Relaxed surfaces of PdTe2Rb2 (Immm)

Miller indices refer to the conventional cell with roughly a = 10.7 Å, b = 8.1 Å, c = 4.0 Å. A slab's termination, or an adsorbate's site, needn't be the most stable one. Unless it was free, the lattice is the bulk crystal's, which may come from another functional.

A (110) slab (2 Pd, 4 Rb and 4 Te atoms), relaxed in r2SCAN+rVV10:
10
Lattice="4.0282 0 0 2.0141 6.6695 0 0 0 26.2042" pbc="T T F"
Rb 2.014 2.28 8.076
Te 2.014 5.905 8.431
Pd 4.028 4.921 9.872
Te 2.014 3.868 11.273
Rb 4.028 0.771 11.822
Rb 4.028 4.128 14.382
Te 2.014 1.031 14.932
Pd 2.014 6.647 16.332
Te 4.028 5.664 17.773
Rb 2.014 2.619 18.128

A (130) slab (6 Pd, 12 Rb and 12 Te atoms), relaxed in r2SCAN+rVV10 with the first 16 atoms held:
30
Lattice="4.0282 0 0 2.0141 16.4208 0 0 0 32.3372" pbc="T T F"
Pd 4.028 10.284 12.251
Rb 2.014 13.382 13.038
Te 4.028 4.576 13.174
Te 2.014 9.855 13.94
Rb 4.028 1.049 14.076
Pd 2.014 4.147 14.863
Rb 4.028 7.245 15.649
Te 4.028 14.86 15.785
Te 4.028 3.718 16.552
Rb 4.028 11.333 16.688
Pd 2.014 14.431 17.474
Rb 2.014 1.108 18.261
Te 2.014 8.723 18.397
Te 4.028 14.002 19.164
Rb 2.014 5.196 19.3
Pd 4.028 8.294 20.086
Te 2.014 0.312 8.095
Rb 4.028 13.318 8.986
Pd 2.014 16.322 9.806
Rb 2.014 2.817 10.503
Te 2.014 10.649 10.54
Te 4.028 15.9 11.504
Rb 2.014 7.274 11.61
Rb 2.014 11.304 20.727
Te 4.028 2.678 20.833
Te 2.014 7.929 21.797
Rb 2.014 15.761 21.834
Pd 2.014 2.256 22.531
Rb 4.028 5.259 23.352
Te 4.028 1.845 24.242

A (010) slab (4 Pd, 8 Rb and 8 Te atoms), relaxed in r2SCAN+rVV10:
20
Lattice="4.0282 0 0 0 10.6103 0 0 0 31.5116" pbc="T T F"
Te 2.014 0 8.095
Rb 2.014 3.006 9.78
Rb 2.014 7.604 9.78
Pd 0 0 9.863
Te 2.014 0 11.62
Te 0 5.305 11.82
Pd 2.014 5.305 13.558
Rb 0 2.08 13.769
Rb 0 8.531 13.769
Te 0 5.305 15.313
Te 2.014 0 16.199
Rb 2.014 3.226 17.743
Rb 2.014 7.385 17.743
Pd 0 0 17.954
Te 2.014 0 19.691
Te 0 5.305 19.891
Pd 2.014 5.305 21.649
Rb 0 2.299 21.732
Rb 0 8.311 21.732
Te 0 5.305 23.417

A (100) slab (3 Pd, 6 Rb and 6 Te atoms), relaxed in r2SCAN+rVV10:
15
Lattice="4.0282 0 0 0 8.084 0 0 0 30.7286" pbc="T T F"
Rb 0 4.042 8.218
Pd 0 0 10.004
Te 2.014 1.729 10.019
Te 2.014 6.355 10.019
Rb 0 4.042 12.191
Rb 2.014 0 13.225
Te 0 2.296 15.364
Pd 2.014 4.042 15.364
Te 0 5.788 15.364
Rb 2.014 0 17.504
Rb 0 4.042 18.537
Pd 0 0 20.724
Te 2.014 1.729 20.709
Te 2.014 6.355 20.709
Rb 0 4.042 22.51
